Relaxed surfaces of NiIrO4 (Cmmm)

Miller indices refer to the conventional cell with roughly a = 6.4 Å, b = 6.5 Å, c = 3.1 Å. A slab's termination, or an adsorbate's site, needn't be the most stable one. Unless it was free, the lattice is the bulk crystal's, which may come from another functional.

A (010) slab with OH added as an adsorbate (HIr8Ni8O33, net moment 0.5 μB), relaxed in RPBE with the first 34 atoms held:
50
Lattice="6.1987 0 0 0 6.2906 0 0 0 26.727" pbc="T T F"
O 0 0 5.892
O 3.099 0 5.892
Ir 1.55 0 7.11
Ir 4.649 0 7.11
O 1.55 1.93 7.072
O 4.649 1.93 7.072
O 1.55 4.36 7.072
O 4.649 4.36 7.072
Ni 0 3.145 7.279
Ni 3.099 3.145 7.279
O 0 0 8.361
O 3.099 0 8.361
O 0 3.145 9.249
O 3.099 3.145 9.249
Ni 0 0 10.419
Ni 3.099 0 10.419
O 1.55 1.249 10.447
O 4.649 1.249 10.447
O 1.55 5.041 10.447
O 4.649 5.041 10.447
Ir 1.55 3.145 10.498
Ir 4.649 3.145 10.498
O 0 3.145 11.747
O 3.099 3.145 11.747
O 0 0 12.48
O 3.099 0 12.48
Ir 1.55 0 13.729
Ir 4.649 0 13.729
O 1.55 1.896 13.78
O 4.649 1.896 13.78
Ni 0 3.145 13.807
Ni 3.099 3.145 13.807
O 1.55 4.395 13.78
O 4.649 4.395 13.78
O 0 6.286 15.006
O 3.099 6.287 14.957
O 0 3.158 15.843
O 3.099 3.15 15.832
Ni 3.099 0.007 16.909
Ni 0 0.032 17.005
O 1.569 1.242 17.034
O 4.63 1.242 17.034
O 1.573 5.068 17.048
O 4.626 5.068 17.048
Ir 1.552 3.164 17.09
Ir 4.647 3.164 17.09
O 0 3.111 18.308
O 3.099 3.146 18.306
O 0 0.01 18.849
H 0 0.946 19.137
